Relaxed structures: Pm-3m YbIn(110) on Fm-3m CoSi2(110)

1 cell of YbIn(110) on 1 of CoSi2(110), with [001] along [1-10]; the film is strained by +0.3% and +0.3% in the plane and +0.0% along its normal. The learned potential PET-MAD placed the film on the substrate, for up to three pairs of terminations. DFT then relaxed up to 6 Å on each side of the interface, with the rest of the substrate held and the rest of the film rigid, and the same atoms of each slab alone.

The interface (7 Co, 5 In, 14 Si and 5 Yb atoms), relaxed in r2SCAN+rVV10:
31
Lattice="3.7533 0 0 0 5.3079 0 0 0 38.4" pbc="T T F"
Co 3.749 0.003 7.004
Si 1.874 1.279 7.073
Si 1.873 4.032 7.068
Si 0 1.322 8.847
Si 0 3.993 8.847
Co 1.876 2.656 8.874
Co 3.751 0.001 10.715
Si 1.876 1.327 10.748
Si 1.876 3.986 10.749
Si 0 1.327 12.598
Co 1.877 2.654 12.598
Si 0 3.981 12.598
Si 1.877 1.308 14.454
Si 1.877 3.997 14.456
Co 0 5.307 14.496
Co 1.877 2.651 16.306
Si 0.001 1.301 16.369
Si 0.001 4.001 16.367
Si 1.877 1.35 18.145
Si 1.877 3.95 18.143
Co 0.001 5.304 18.369
Yb 0.001 2.648 20.129
In 1.878 5.301 20.527
In 1.877 2.6 22.896
Yb 0.001 5.252 23.037
Yb 0.001 2.597 25.652
In 1.877 5.25 25.652
Yb 0 5.253 28.282
In 1.879 2.6 28.568
In 1.873 5.259 30.957
Yb 0.001 2.603 31.306

The strained slab of Pm-3m YbIn(110) alone (5 In and 5 Yb atoms), relaxed in r2SCAN+rVV10:
10
Lattice="3.7533 0 0 0 5.3079 0 0 0 25.6" pbc="T T F"
Yb 0.001 2.604 7.387
In 1.877 5.257 7.416
In 1.877 2.58 10.06
Yb 0 5.234 10.098
Yb 3.752 2.575 12.777
In 1.875 5.229 12.777
Yb 3.751 5.231 15.407
In 1.877 2.578 15.693
In 1.871 5.237 18.081
Yb 3.751 2.581 18.431
